Relaxed structures from a DFT study of Fe on Ti's site in TiO2 (P42/mnm)

They can include metastable forms, forms that only their symmetry keeps from distorting, and reference structures, such as a clean host or a free molecule. Many lattices were held, and may come from another functional. Learned potentials proposed many of the starting structures, and made any amorphous part.

A supercell with the defect (1 Fe, 96 O and 47 Ti atoms, charge -2, net moment 4 μB), relaxed in HSE06:
144
Lattice="0 9.1924 8.8595 9.1924 0 -8.8595 0 9.1924 -8.8595" pbc="T T T"
O 7.781 7.781 -14.762
Ti 9.189 9.189 -14.825
O 8.305 5.497 -13.293
O 5.497 8.305 -13.293
O 8.292 10.092 -13.257
Ti 9.189 9.192 -11.867
Ti 9.155 4.557 -11.814
O 7.785 7.785 -11.803
Ti 4.557 9.15 -11.815
O 5.999 10.601 -11.805
O 7.784 12.386 -11.805
Ti 6.907 11.467 -10.359
O 8.297 5.489 -10.331
Ti 6.897 6.901 -10.342
O 5.488 8.297 -10.332
O 3.7 10.079 -10.34
O 8.292 10.092 -10.322
O 5.49 12.894 -10.336
O 8.305 14.684 -10.341
O 7.79 3.183 -8.86
Ti 4.597 4.597 -8.859
O 6 6.001 -8.859
O 3.183 7.791 -8.859
O 7.786 7.787 -8.86
Ti 4.621 9.219 -8.86
O 5.988 10.595 -8.86
O 7.79 12.396 -8.859
Ti 9.159 13.748 -8.858
Ti 4.598 13.788 -8.86
Ti 6.931 2.266 -7.403
O 5.483 3.709 -7.376
O 3.709 5.483 -7.376
O 8.298 5.489 -7.387
Ti 2.26 6.926 -7.401
Ti 6.892 6.902 -7.377
O 5.489 8.297 -7.388
O 3.7 10.079 -7.378
O 8.292 10.092 -7.397
Ti 2.282 11.481 -7.402
Ti 6.909 11.469 -7.361
O 5.49 12.894 -7.383
O 8.305 14.684 -7.378
Ti 6.906 16.095 -7.403
O 8.239 0.954 -7.245
O 0.953 8.239 -7.244
O 5.967 1.419 -5.884
O 3.191 3.191 -5.905
O 7.773 3.226 -5.884
Ti 4.596 4.598 -5.936
Ti 9.154 4.562 -5.905
O 1.419 5.966 -5.885
O 6.001 6.001 -5.905
O 3.225 7.773 -5.884
O 7.784 7.785 -5.916
Ti 4.553 9.153 -5.904
O 1.411 10.604 -5.902
O 5.999 10.601 -5.914
O 3.195 12.388 -5.895
O 7.783 12.386 -5.914
Ti 4.591 13.783 -5.913
O 5.997 15.189 -5.895
O 8.293 10.092 -4.461
Ti 6.878 11.511 -4.457
Ti 2.312 16.071 -4.452
Ti 2.31 2.306 -4.411
Ti 6.878 2.32 -4.404
O 5.492 3.701 -4.423
O 3.701 5.492 -4.423
O 8.306 5.497 -4.426
Ti 2.313 6.88 -4.401
Ti 6.89 6.888 -4.415
O 0.9 8.292 -4.398
O 5.497 8.306 -4.426
O 3.695 10.079 -4.434
Ti 2.3 11.495 -4.442
O 0.887 12.887 -4.434
O 5.491 12.893 -4.437
O 3.701 14.683 -4.436
Ti 6.884 16.073 -4.446
O 3.196 3.195 -2.965
O 5.997 5.996 -2.965
O 7.781 7.781 -2.958
Ti 4.641 9.232 -2.956
O 5.966 10.612 -2.975
O 3.191 12.384 -2.954
O 7.773 12.418 -2.975
Ti 0.039 13.823 -2.953
O 1.419 15.159 -2.976
O 6.001 15.194 -2.955
O 3.225 16.965 -2.976
Ti 4.598 4.602 -2.946
O 1.409 5.999 -2.945
O 3.193 7.783 -2.945
O 1.408 10.6 -2.945
Ti 4.592 13.789 -2.923
O 8.238 10.147 -1.615
O 0.952 17.431 -1.615
Ti 2.287 2.29 -1.454
O 0.887 3.701 -1.481
O 3.703 5.49 -1.477
Ti 2.281 6.914 -1.497
Ti 6.91 6.905 -1.457
O 0.901 8.292 -1.462
O 5.492 8.305 -1.481
O 3.703 10.087 -1.472
Ti 2.298 11.485 -1.479
Ti 6.928 11.46 -1.455
O 0.895 12.896 -1.472
O 5.483 12.902 -1.484
O 3.709 14.675 -1.484
Ti 2.259 16.119 -1.454
Fe 0 0.001 -0.001
O 1.443 1.443 0
O 3.202 3.202 0
Ti 0.03 4.637 0.001
O 1.403 5.988 0
O 5.991 5.99 0
O 7.75 7.749 0
O 3.205 7.789 0
Ti 0.001 9.19 0.002
Ti 4.566 9.164 -0.001
O 1.406 10.598 0
O 6.009 10.595 0
O 3.191 12.383 0
O 1.402 15.202 0
O 0.887 3.701 1.481
O 3.702 5.49 1.477
Ti 2.286 6.913 1.503
O 0.9 8.292 1.462
O 5.492 8.305 1.481
O 3.703 10.087 1.472
Ti 2.295 11.484 1.484
O 0.895 12.895 1.472
O 1.409 5.998 2.945
O 3.194 7.783 2.945
O 1.407 10.599 2.943
Ti 0.001 9.193 3.009
Ti 4.639 9.233 2.955
Ti 0.04 13.825 2.956
O 0.9 8.292 4.397
O 3.695 10.079 4.434
O 0.887 12.888 4.434
O 1.411 10.603 5.902
Ti 0.001 9.198 5.967
